Relaxed point defects in GdC2Ti4O4 (P2/c)

Each is one defect in a periodic cell, named by the atoms that it adds and removes. Nearby atoms may have rearranged, and its site needn't be the most stable one. Unless it was free, the lattice is the bulk crystal's, which may come from another functional.

One interstitial He atom (C16Gd8HeO32Ti32), relaxed in r2SCAN with the lattice free:
89
Lattice="0.0969 0 -10.4748 -0.1454 6.0146 15.7122 16.0055 0 5.1743" pbc="T T T"
Ti 1.265 0.759 -7.392
O 2.563 0.661 -5.657
Ti 6.887 0.759 -5.749
C 8.06 0.744 -3.972
Gd 4.051 1.115 -3.953
C 0.042 0.745 -3.933
O 2.407 2.269 -3.044
O 13.569 0.663 -2.278
O 5.54 0.661 -2.248
Ti 1.217 0.76 -2.156
Ti 9.233 0.761 -2.195
C 8.037 2.245 -1.352
C 0.018 2.245 -1.315
O 10.539 0.66 -0.452
Ti 6.838 0.76 -0.511
Ti 14.873 0.759 -0.535
O 2.515 0.661 -0.419
Ti 1.178 2.28 0.419
O 5.648 2.269 0.377
Ti 9.198 2.28 0.381
O 13.683 2.271 0.354
C -0.005 0.744 1.305
C 8.013 0.745 1.266
Gd 4.004 1.115 1.286
Gd 12.03 1.126 1.254
C -0.008 3.756 1.304
Ti 14.862 2.28 2.126
O 2.358 2.268 2.192
Ti 6.828 2.282 2.151
O 10.378 2.271 2.154
O 5.492 0.661 2.99
O 13.521 0.66 2.959
Ti 9.187 0.759 3.042
Ti 1.155 3.72 3.036
O 5.623 3.731 2.996
Ti 9.171 3.72 3.001
C -0.029 2.244 3.923
C 7.987 2.244 3.885
Gd 3.979 4.886 3.904
C -0.028 5.255 3.922
Ti 14.827 0.761 4.702
Ti 14.839 3.72 4.743
O 10.492 0.663 4.786
O 2.335 3.731 4.812
Ti 6.803 3.72 4.771
O 10.342 3.738 4.753
O 13.648 2.247 5.585
O 5.6 2.268 5.616
Ti 9.147 2.278 5.617
O 5.467 5.34 5.609
Ti 1.13 2.282 5.657
Ti 1.144 5.24 5.701
Gd 11.982 1.105 6.491
He 11.982 3.722 6.491
C -0.055 3.756 6.543
C 7.966 3.756 6.503
Ti 6.766 5.24 7.345
O 10.315 2.247 7.397
Ti 6.78 2.28 7.389
Ti 14.816 2.278 7.365
O 2.442 5.339 7.437
O 10.457 5.352 7.412
O 5.576 3.732 8.233
Ti 9.125 3.72 8.239
O 13.622 3.738 8.229
Ti 1.105 3.72 8.275
Gd 3.931 4.884 9.141
Gd 11.96 4.895 9.12
C 7.941 5.256 9.122
C -0.08 5.256 9.16
O 2.285 3.732 10.049
Ti 6.756 3.72 10.007
O 10.309 3.732 10.009
Ti 14.793 3.72 9.982
O 5.419 5.339 10.846
O 13.448 5.34 10.821
Ti 1.095 5.24 10.938
Ti 9.115 5.24 10.9
C 7.916 3.756 11.74
Ti 6.717 5.24 12.582
Ti 14.752 5.24 12.557
O 10.419 5.34 12.636
O 2.394 5.34 12.674
O 13.557 3.732 13.448
Gd 11.907 4.895 14.336
C 7.889 5.255 14.36
O 13.41 5.352 16.044
Ti 9.064 5.243 16.135
Ti 14.705 5.243 17.797
